Relaxed structures from a DFT study of F on O's site next to a vacancy of Si in SiO2 (P3221)

They can include metastable forms, forms that only their symmetry keeps from distorting, and reference structures, such as a clean host or a free molecule. Many lattices were held, and may come from another functional. Learned potentials proposed many of the starting structures, and made any amorphous part.

A supercell with the defect (1 F, 95 O and 47 Si atoms, charge -3), relaxed in r2SCAN:
143
Lattice="-12.2981 4.2602 0 -2.4596 -12.7805 0 7.3788 4.2602 10.8321" pbc="T T T"
Si -3.558 -6.271 0.055
O -11.996 2.399 0.47
O -7.054 2.476 0.516
O -4.516 -10.376 0.596
O -6.864 -6.126 0.608
O -2.075 -6.036 0.647
O -4.55 -1.751 0.607
O -9.483 -1.621 0.659
O -9.507 1.748 1.048
O -4.578 1.777 1.1
O -9.362 -6.618 1.212
O -2.122 -2.495 1.2
O -11.898 -2.411 1.2
O -7.011 -2.323 1.208
O -4.465 -6.75 1.309
Si -10.872 -5.961 1.312
O -2.16 -11.29 1.543
O -11.893 -7.168 1.678
Si -6.059 2.03 1.707
Si -10.934 2.165 1.665
Si -1.055 -6.447 1.838
Si -3.599 -2.27 1.809
Si -8.479 -2.087 1.833
Si -3.63 -10.78 1.89
Si -5.965 -6.549 1.871
O -4.15 -3.655 2.433
O -6.554 0.67 2.415
Si 1.526 0.886 2.428
O -6.462 -7.923 2.546
O -8.908 -3.488 2.491
O -10.86 3.534 2.494
O -1.554 -7.782 2.596
O 0.873 -3.331 2.581
O -1.916 0.765 2.609
O -10.936 -5.091 2.708
O -5.977 3.178 2.836
O -3.557 -9.497 2.881
O -0.973 -5.226 2.897
O -6.023 -5.378 2.99
O -3.593 -1.186 3.003
O -8.476 -0.969 2.995
Si -9.959 -4.136 3.534
Si -7.518 -8.54 3.614
Si -2.618 -8.424 3.639
Si -5.109 -4.205 3.62
Si -0.084 -4.091 3.626
Si -7.522 0.18 3.63
Si -2.766 -0.005 3.727
O 1.283 1.42 3.936
O -8.443 -7.378 4.214
O -3.558 -7.237 4.199
O -10.826 -2.97 4.238
O -6.033 -3.019 4.198
O -8.396 1.377 4.209
O -1.111 -3.048 4.291
O -3.792 1.028 4.402
O -9.128 -4.9 4.689
O -4.212 -4.801 4.824
O 0.835 -4.757 4.778
O -1.77 -0.598 4.847
O -6.6 -0.513 4.776
O -4.228 3.553 4.819
O -1.85 -9.089 4.896
O -9.001 3.925 5.017
Si 1.171 2.211 5.328
Si -8.599 -6.265 5.365
Si -3.692 -6.204 5.436
Si 1.334 -6.148 5.426
Si -6.093 -1.914 5.395
Si -8.559 2.506 5.425
Si -1.214 -1.969 5.5
Si -3.719 2.191 5.53
O -4.636 -1.733 6.044
O 2.598 2.44 6.046
O -7.159 -6.012 6.052
O -2.253 -5.96 6.122
O 0.239 -1.718 6.132
O -2.226 2.392 6.082
O -9.572 -1.669 6.196
O -7.09 2.406 6.183
O 0.17 1.539 6.418
O -4.726 -6.84 6.494
O 0.241 -6.707 6.474
O 2.742 -2.534 6.513
O -7.127 -2.445 6.511
O -7.16 6.028 6.51
O -2.219 -2.56 6.6
O -4.651 1.736 6.751
Si 3.669 1.949 7.141
Si -6.16 -6.573 7.206
Si -1.18 -6.507 7.2
Si 1.328 -2.26 7.198
Si -1.234 1.781 7.243
Si -8.517 -2.262 7.288
Si -3.69 -2.31 7.252
Si -6.133 1.909 7.348
O -1.658 -7.925 7.785
O -9.062 -3.692 7.801
O -4.225 -3.738 7.756
O 0.783 -3.658 7.823
O -4.279 4.8 7.786
O 3.252 0.621 7.946
O -6.576 0.501 8.014
O -1.821 0.499 7.964
O -0.985 3.005 8.311
O 3.762 3.131 8.268
O -6.019 -5.545 8.402
O -1.027 -5.454 8.415
O -3.587 -1.205 8.391
O 1.429 -1.201 8.427
O 3.833 -5.48 8.523
O -6.066 3.003 8.546
Si 2.276 -8.564 8.947
Si -0.127 4.204 8.938
Si -0.087 -4.289 9.023
Si -5.248 -4.194 8.995
Si -5.136 4.222 9.034
Si 2.322 -0.037 9.079
Si -7.549 -0.068 9.165
Si -2.775 -0.177 9.364
O -6.218 -3.102 9.478
O 1.38 -7.389 9.602
O -3.441 1.315 9.631
O -6.135 5.349 9.622
O -1.066 5.352 9.574
O -1.014 -3.196 9.738
O 3.798 -3.133 9.723
O 1.376 1.096 9.739
O -4.167 -4.884 10.072
O 0.921 -4.888 10.144
O -1.336 -0.621 10.08
O 5.598 3.575 10.15
O 0.863 3.652 10.101
O -4.146 3.745 10.226
O 3.263 -0.633 10.261
F -6.729 -0.507 10.438
Si -1.154 6.538 10.69
Si 1.39 -6.29 10.785
Si -0.978 -1.992 10.825
O -3.681 -0.832 10.828
Si 6.184 2.218 10.774
Si 1.352 2.296 10.816
Si -3.556 2.357 10.828
